Relaxed structures from a DFT study of La on Hf's site in a stack of monoclinic HfO2(010) between TiN(001) electrodes with 3.7 more O per nm²

They can include metastable forms and reference structures, such as a clean host or a free molecule. Learned potentials proposed many of the starting structures, and made any amorphous part.

A periodic cell (Hf55LaN60O120Ti60), relaxed in r2SCAN:
296
Lattice="10.59 0 0 3.6134 10.0883 0 -0.6001 1.0899 30.2853" pbc="T T T"
Ti 4.948 3.27 -0.003
N 8.749 0.359 0.078
N 4.668 1.216 0.117
N 11.135 2.066 0.11
N 7.018 2.895 0.115
N 2.927 3.757 0.084
N 9.39 4.546 0.142
N 11.79 6.221 0.09
N 7.653 7.096 0.104
N 3.514 7.976 0.08
N 5.901 9.666 0.112
N 5.297 5.444 0.169
N 10.01 8.755 0.152
N 6.717 0.795 2.129
N 2.601 1.645 2.119
N 9.082 2.473 2.123
N 4.966 3.317 2.126
N 11.454 4.156 2.128
N 3.231 5.854 2.126
N 9.706 6.661 2.125
N 5.594 7.544 2.115
N 12.065 8.35 2.119
N 3.842 10.053 2.117
Ti 8.774 0.363 2.174
Ti 4.661 1.201 2.192
Ti 11.134 2.062 2.17
Ti 7.024 2.909 2.196
Ti 2.907 3.75 2.18
Ti 9.397 4.564 2.193
N 7.336 4.999 2.155
Ti 5.291 5.436 2.203
Ti 11.765 6.242 2.192
Ti 7.648 7.102 2.199
Ti 3.531 7.968 2.185
Ti 10.011 8.767 2.199
N 7.962 9.203 2.151
Ti 5.899 9.642 2.183
Ti 5.593 7.537 4.245
N 8.77 0.376 4.275
Ti 6.719 0.791 4.278
N 4.658 1.218 4.274
Ti 2.597 1.645 4.271
N 11.136 2.061 4.272
Ti 9.086 2.468 4.26
N 7.027 2.895 4.281
Ti 4.966 3.317 4.251
N 2.914 3.746 4.264
Ti 11.454 4.156 4.294
N 9.394 4.572 4.278
Ti 7.336 4.987 4.302
N 5.282 5.425 4.277
Ti 3.229 5.853 4.277
N 11.759 6.263 4.272
Ti 9.699 6.672 4.271
N 7.647 7.099 4.269
N 3.535 7.953 4.268
Ti 12.065 8.369 4.253
N 10.015 8.778 4.282
Ti 7.963 9.208 4.296
N 5.902 9.63 4.266
Ti 3.842 10.056 4.291
Ti 2.918 3.757 6.346
Ti 5.281 5.423 6.347
Ti 7.638 7.089 6.343
Ti 8.771 0.373 6.378
N 6.714 0.791 6.429
Ti 4.654 1.234 6.355
N 2.599 1.641 6.419
Ti 0.543 2.073 6.373
N 9.087 2.472 6.433
Ti 7.029 2.883 6.364
N 4.967 3.322 6.396
N 11.454 4.175 6.426
Ti 9.397 4.557 6.361
N 7.335 4.981 6.432
N 3.223 5.864 6.42
Ti 11.753 6.284 6.354
N 9.698 6.671 6.42
N 5.593 7.526 6.393
Ti 3.532 7.962 6.354
N 12.064 8.369 6.42
Ti 10.022 8.774 6.366
N 7.963 9.207 6.421
Ti 5.905 9.616 6.351
N 3.848 10.052 6.425
N 8.77 0.37 8.438
N 4.647 1.219 8.431
N 7.026 2.858 8.438
N 2.919 3.77 8.394
N 5.276 5.428 8.442
N 7.632 7.08 8.379
N 3.539 7.98 8.407
N 5.912 9.63 8.433
N 0.566 2.079 8.476
N 9.413 4.549 8.466
N 11.729 6.304 8.454
N 10.003 8.766 8.464
Ti 7.98 9.254 8.549
Ti 6.749 0.852 8.58
Ti 2.572 1.599 8.553
Ti 4.863 3.338 8.634
Ti 11.507 4.239 8.582
Ti 7.3 4.909 8.578
Ti 3.261 5.943 8.57
Ti 9.639 6.618 8.569
Ti 5.699 7.506 8.639
Ti 3.823 9.977 8.579
Ti 9.174 2.492 8.687
Ti 11.971 8.352 8.723
O 4.794 3.27 10.432
O 3.217 6.388 10.445
O 5.805 7.588 10.444
O 2.377 1.512 10.523
O 1.239 4.26 10.506
O 7.295 4.51 10.479
O 9.263 6.644 10.455
O 8.17 9.336 10.501
O 3.608 9.855 10.539
O 6.988 0.935 10.553
O 9.419 2.268 10.576
O 11.713 8.563 10.602
Hf 0.775 2.488 11.437
Hf 6.381 2.738 11.437
Hf 4.215 8.056 11.481
Hf 9.768 8.361 11.454
Hf 12.409 10.481 11.634
Hf 7.099 10.486 11.877
Hf 2.532 5.28 11.98
Hf 8.066 5.627 11.963
O 5.049 1.516 12.535
O 5.621 9.181 12.746
O 10.253 1.444 12.777
O 4.093 6.556 12.794
O 9.515 6.837 12.845
O 2.951 9.064 12.945
O 10.964 9.291 12.916
O 7.657 1.726 12.975
O 1.119 3.943 12.957
O 3.74 4.096 13.036
O 6.513 4.114 12.954
O 9.083 4.297 13.02
O 8.317 9.168 13.031
O 2.278 1.605 13.086
O 12.122 6.537 13.15
O 6.826 6.619 13.144
Hf 5.218 5.398 13.985
Hf 10.547 5.448 14.024
Hf 4.392 10.426 14.03
Hf 9.709 10.529 14.024
Hf 7.898 3.237 14.445
Hf 7.057 8.173 14.446
Hf 12.309 8.233 14.431
Hf 2.569 3.166 14.483
O 6.227 2.121 15.136
O 0.924 2.032 15.222
O 5.376 7.117 15.163
O 10.7 7.127 15.227
O 4.026 4.54 15.489
O 9.324 4.547 15.531
O 1.383 4.57 15.479
O 3.157 9.581 15.488
O 5.847 9.58 15.47
O 8.509 9.582 15.497
O 11.115 9.623 15.516
O 6.678 4.572 15.561
O 3.602 2.038 15.804
O 8.82 2.069 15.82
O 2.714 7.13 15.811
O 8.005 7.122 15.861
Hf 10.515 3.145 16.59
Hf 5.245 3.189 16.6
Hf 4.403 8.186 16.584
Hf 9.701 8.203 16.61
Hf 2.629 5.482 17.006
Hf 7.105 10.422 16.986
Hf 12.359 10.489 17.041
Hf 7.938 5.421 17.067
O 5.102 1.493 17.788
O 10.388 1.467 17.761
O 9.619 6.507 17.751
O 4.312 6.568 17.767
O 1.128 4.162 17.946
O 3.97 4.187 17.999
O 5.667 8.965 18.05
O 6.526 4.041 18.093
O 2.982 9.087 18.131
O 8.312 9.09 18.147
O 10.946 9.1 18.069
O 9.131 4.035 18.161
O 2.364 1.278 18.281
O 7.786 1.461 18.483
O 7.006 6.489 18.513
O 12.293 6.505 18.505
Hf 10.562 5.426 19.2
Hf 5.295 5.452 19.194
Hf 4.381 10.412 19.163
Hf 9.718 10.482 19.199
La 2.647 3.102 19.551
Hf 7.86 3.174 19.646
Hf 7.025 8.227 19.627
Hf 12.316 8.202 19.641
O 6.118 2.109 20.33
O 5.331 7.157 20.336
O 10.591 7.168 20.302
O 0.715 1.97 20.37
O 9.276 4.544 20.67
O 3.134 9.553 20.677
O 5.804 9.605 20.736
O 8.451 9.602 20.678
O 11.089 9.609 20.749
O 6.679 4.544 20.777
O 1.241 4.615 20.835
O 4.121 4.641 20.764
O 8.755 2.11 21.128
O 2.671 7.118 21.087
O 7.969 7.148 21.093
O 3.565 2.074 21.317
Hf 10.507 3.14 21.775
Hf 5.241 3.157 21.844
Hf 4.37 8.192 21.78
Hf 9.676 8.201 21.781
Hf 2.625 5.393 22.206
Hf 7.93 5.447 22.221
Hf 12.376 10.476 22.226
Hf 7.087 10.436 22.258
O -0.133 1.455 23.004
O 4.303 6.519 22.995
O 9.63 6.504 22.962
O 5.179 1.475 23.061
O 1.212 3.955 23.328
O 3.843 4.03 23.345
O 9.159 4.063 23.335
O 5.636 9.035 23.277
O 2.994 9.073 23.301
O 8.313 9.059 23.301
O 10.968 9.057 23.274
O 6.493 4.035 23.353
O 7.816 1.483 23.644
O 1.638 6.469 23.611
O 6.952 6.495 23.656
O 2.509 1.363 23.758
Hf 5.267 5.437 24.371
Hf 10.605 5.39 24.368
Hf 4.413 10.384 24.385
Hf 9.784 10.433 24.352
Hf 2.618 3.092 24.798
Hf 7.94 3.195 24.797
Hf 7.099 8.212 24.829
Hf 12.386 8.152 24.796
O 5.505 6.989 25.682
O 10.785 7.079 25.652
O 6.451 1.905 25.765
O 4.011 4.45 25.806
O 3.246 9.314 25.811
O 8.586 9.508 25.773
O 1.052 1.799 25.865
O 1.365 4.325 25.919
O 9.379 4.554 25.875
O 5.808 9.487 25.884
O 11.217 9.649 25.86
O 2.81 6.784 25.992
O 8.227 7.058 26.028
O 9.055 2.089 26.057
O 6.706 4.426 26.081
O 3.668 2.012 26.303
Hf 9.79 8.324 26.838
Hf 4.272 7.989 26.865
Hf 5.229 3.126 26.955
Hf 10.512 3.139 27.188
Hf 8.104 5.555 27.336
Hf 7.931 1.035 27.375
Hf 2.566 5.251 27.373
Hf 5.953 10.878 27.383
O 11.212 5.054 28.231
O 9.872 1.258 28.257
O 6.343 2.018 28.313
O 1.722 2.585 28.282
O 8.726 3.772 28.293
O 4.16 4.273 28.334
O 11.079 9.355 28.319
O 6.522 6.025 28.387
O 3.073 6.968 28.378
O 9.111 7.22 28.38
O 5.032 9.108 28.356
O 7.537 10.339 28.399
Ti 10.949 5.263 30.104
Ti 3.151 11.123 30.133
Ti 1.966 2.672 30.248
Ti 8.506 3.64 30.248
Ti 6.629 6.109 30.191
Ti 11.409 9.374 30.242
Ti 7.467 10.276 30.194
Ti 6.145 1.928 30.278
Ti 2.691 6.997 30.257
Ti 9.068 7.669 30.255
Ti 5.028 8.707 30.251

A periodic cell (Hf55LaN60O120Ti60), relaxed in HSE06:
296
Lattice="10.59 0 0 3.6134 10.0883 0 -0.6001 1.0899 30.2853" pbc="T T T"
Ti 6.76 0.855 0.023
Ti 4.936 3.256 0.03
Ti 3.306 5.92 -0.003
N 8.745 0.361 0.123
N 11.137 2.064 0.145
N 2.934 3.752 0.125
N 11.791 6.223 0.119
N 7.653 7.096 0.133
N 3.514 7.975 0.11
N 4.67 1.218 0.152
N 7.018 2.891 0.15
N 9.396 4.546 0.177
N 5.297 5.447 0.198
N 10.012 8.751 0.181
N 5.897 9.663 0.151
N 6.719 0.796 2.131
N 2.6 1.642 2.122
N 9.085 2.475 2.126
N 4.966 3.317 2.13
N 11.46 4.157 2.128
N 3.233 5.855 2.127
N 9.708 6.657 2.126
N 5.595 7.545 2.118
N 12.065 8.347 2.121
N 3.838 10.051 2.121
Ti 8.777 0.359 2.21
Ti 4.661 1.196 2.223
Ti 11.133 2.064 2.205
Ti 7.031 2.914 2.227
Ti 2.905 3.754 2.212
Ti 9.407 4.571 2.227
N 7.337 4.998 2.159
Ti 5.289 5.444 2.23
Ti 11.771 6.238 2.224
Ti 7.651 7.102 2.226
Ti 3.525 7.968 2.217
Ti 10.018 8.757 2.229
N 7.966 9.201 2.158
Ti 5.891 9.634 2.215
Ti 5.603 7.539 4.25
N 8.77 0.377 4.275
Ti 6.714 0.793 4.277
N 4.659 1.218 4.273
Ti 2.604 1.643 4.272
N 11.138 2.059 4.271
Ti 9.084 2.465 4.26
N 7.027 2.894 4.281
Ti 4.968 3.31 4.254
N 2.918 3.744 4.263
Ti 11.459 4.148 4.292
N 9.395 4.572 4.278
Ti 7.328 4.984 4.298
N 5.285 5.424 4.276
Ti 3.241 5.847 4.277
N 11.761 6.262 4.272
Ti 9.69 6.677 4.271
N 7.646 7.1 4.269
N 3.537 7.952 4.268
Ti 12.063 8.375 4.256
N 10.013 8.78 4.282
Ti 7.963 9.214 4.293
N 5.904 9.63 4.265
Ti 3.848 10.059 4.291
Ti 8.774 0.371 6.342
Ti 4.656 1.238 6.324
Ti 0.542 2.076 6.336
Ti 7.038 2.889 6.331
Ti 2.914 3.766 6.317
Ti 9.405 4.557 6.329
Ti 5.281 5.423 6.32
Ti 11.75 6.287 6.321
Ti 7.642 7.081 6.316
Ti 3.526 7.954 6.32
Ti 10.026 8.77 6.334
Ti 5.901 9.609 6.32
N 6.718 0.793 6.426
N 2.599 1.64 6.417
N 9.093 2.473 6.429
N 4.966 3.322 6.39
N 11.457 4.177 6.425
N 7.336 4.979 6.429
N 3.224 5.867 6.419
N 9.698 6.669 6.419
N 5.595 7.526 6.388
N 12.062 8.367 6.421
N 7.965 9.207 6.417
N 3.847 10.049 6.422
N 8.77 0.372 8.403
N 4.648 1.216 8.396
N 0.573 2.075 8.429
N 7.034 2.86 8.399
N 2.92 3.773 8.365
N 9.415 4.549 8.436
N 5.278 5.427 8.413
N 11.73 6.301 8.425
N 7.635 7.076 8.35
N 3.536 7.979 8.371
N 9.997 8.771 8.424
N 5.914 9.633 8.398
Ti 6.766 0.871 8.546
Ti 2.559 1.581 8.521
Ti 3.266 5.957 8.546
Ti 9.626 6.604 8.543
Ti 7.995 9.267 8.517
Ti 3.811 9.958 8.545
Ti 4.848 3.339 8.591
Ti 11.523 4.253 8.557
Ti 7.296 4.895 8.554
Ti 5.713 7.506 8.594
Ti 9.194 2.497 8.655
Ti 11.955 8.348 8.68
O 4.8 3.255 10.382
O 3.214 6.392 10.417
O 9.261 6.645 10.423
O 5.796 7.607 10.393
O 7.008 0.971 10.511
O 2.369 1.498 10.491
O 9.455 2.262 10.53
O 1.249 4.253 10.474
O 7.3 4.504 10.453
O 8.184 9.344 10.472
O 3.59 9.826 10.496
O 11.688 8.572 10.556
Hf 0.789 2.491 11.42
Hf 6.367 2.74 11.421
Hf 9.768 8.353 11.431
Hf 4.224 8.054 11.455
Hf 12.413 10.48 11.595
Hf 7.101 10.479 11.848
Hf 8.067 5.619 11.945
Hf 2.538 5.285 11.961
O 5.05 1.506 12.511
O 10.26 1.431 12.736
O 5.623 9.188 12.726
O 4.1 6.546 12.763
O 9.521 6.825 12.814
O 1.127 3.953 12.936
O 6.518 4.123 12.937
O 2.952 9.061 12.922
O 10.965 9.296 12.887
O 7.653 1.729 12.954
O 3.739 4.102 13.026
O 9.082 4.301 13.018
O 8.315 9.168 13.013
O 2.278 1.608 13.059
O 12.126 6.533 13.142
O 6.832 6.617 13.133
Hf 5.219 5.402 13.975
Hf 10.548 5.45 14.015
Hf 4.392 10.427 14.01
Hf 9.713 10.527 14.004
Hf 7.893 3.235 14.431
Hf 7.057 8.172 14.434
Hf 12.31 8.231 14.413
Hf 2.567 3.166 14.467
O 6.221 2.123 15.115
O 5.375 7.121 15.147
O 0.918 2.037 15.196
O 10.698 7.133 15.208
O 4.024 4.536 15.479
O 9.323 4.543 15.524
O 1.382 4.563 15.472
O 3.158 9.575 15.47
O 5.846 9.578 15.46
O 8.507 9.577 15.483
O 11.117 9.62 15.502
O 6.677 4.565 15.553
O 3.594 2.045 15.805
O 8.819 2.074 15.816
O 2.711 7.133 15.808
O 8.005 7.124 15.856
Hf 10.514 3.145 16.581
Hf 5.243 3.186 16.594
Hf 4.4 8.185 16.578
Hf 9.699 8.203 16.602
Hf 2.632 5.48 16.999
Hf 7.106 10.426 16.98
Hf 12.363 10.49 17.032
Hf 7.941 5.422 17.06
O 10.4 1.462 17.744
O 9.618 6.506 17.744
O 5.117 1.484 17.769
O 4.312 6.563 17.758
O 1.13 4.165 17.942
O 3.969 4.183 17.999
O 5.665 8.97 18.044
O 6.527 4.045 18.09
O 2.984 9.095 18.127
O 8.312 9.095 18.142
O 10.948 9.105 18.061
O 9.133 4.041 18.16
O 2.389 1.27 18.309
O 7.796 1.456 18.487
O 7.004 6.486 18.513
O 12.293 6.501 18.506
Hf 10.564 5.428 19.199
Hf 5.297 5.452 19.195
Hf 4.387 10.418 19.165
Hf 9.722 10.483 19.199
La 2.64 3.111 19.557
Hf 7.861 3.172 19.646
Hf 7.024 8.223 19.625
Hf 12.318 8.199 19.639
O 6.123 2.11 20.328
O 5.334 7.156 20.336
O 10.596 7.169 20.303
O 0.716 1.976 20.369
O 9.278 4.538 20.674
O 3.138 9.547 20.678
O 5.807 9.595 20.743
O 8.455 9.594 20.678
O 6.68 4.537 20.782
O 1.242 4.608 20.843
O 4.12 4.632 20.768
O 11.093 9.601 20.752
O 8.756 2.114 21.141
O 2.676 7.119 21.092
O 7.974 7.147 21.098
O 3.572 2.073 21.313
Hf 10.506 3.138 21.786
Hf 5.24 3.152 21.849
Hf 4.372 8.191 21.786
Hf 9.676 8.198 21.787
Hf 2.628 5.397 22.215
Hf 7.934 5.447 22.227
Hf 12.379 10.479 22.232
Hf 7.092 10.439 22.264
O -0.132 1.454 23.012
O 4.304 6.518 23.001
O 9.63 6.501 22.968
O 5.182 1.471 23.066
O 1.211 3.962 23.345
O 5.639 9.043 23.286
O 2.997 9.078 23.307
O 8.315 9.063 23.309
O 10.969 9.065 23.282
O 3.843 4.035 23.358
O 6.494 4.038 23.365
O 9.158 4.068 23.352
O 1.639 6.466 23.628
O 7.821 1.48 23.667
O 6.953 6.492 23.671
O 2.51 1.368 23.769
Hf 5.267 5.438 24.382
Hf 10.604 5.392 24.387
Hf 4.419 10.387 24.398
Hf 9.788 10.435 24.368
Hf 2.616 3.094 24.815
Hf 7.94 3.193 24.817
Hf 7.099 8.207 24.841
Hf 12.386 8.151 24.806
O 5.502 6.99 25.695
O 10.783 7.084 25.662
O 6.452 1.903 25.79
O 4.014 4.451 25.824
O 3.249 9.31 25.813
O 8.589 9.5 25.782
O 1.056 1.796 25.886
O 1.366 4.319 25.949
O 9.38 4.557 25.898
O 5.806 9.48 25.902
O 11.211 9.641 25.882
O 2.808 6.795 26.021
O 9.048 2.103 26.098
O 6.707 4.419 26.104
O 8.222 7.066 26.06
O 3.668 2.022 26.326
Hf 4.273 7.997 26.883
Hf 9.787 8.319 26.858
Hf 5.228 3.132 26.983
Hf 10.512 3.139 27.225
Hf 7.921 1.033 27.396
Hf 2.57 5.259 27.394
Hf 8.098 5.556 27.363
Hf 5.967 10.876 27.4
O 9.842 1.263 28.302
O 6.353 2.031 28.345
O 1.706 2.549 28.325
O 8.746 3.799 28.337
O 11.24 5.044 28.277
O 4.148 4.265 28.363
O 6.533 6.006 28.438
O 3.077 6.967 28.409
O 9.116 7.216 28.407
O 5.029 9.111 28.382
O 11.073 9.361 28.351
O 7.532 10.355 28.448
Ti 10.968 5.265 30.146
Ti 6.618 6.108 30.236
Ti 7.484 10.274 30.237
Ti 3.134 11.118 30.166
Ti 1.951 2.653 30.281
Ti 8.521 3.658 30.281
Ti 9.066 7.654 30.279
Ti 5.035 8.72 30.274
Ti 11.396 9.36 30.266
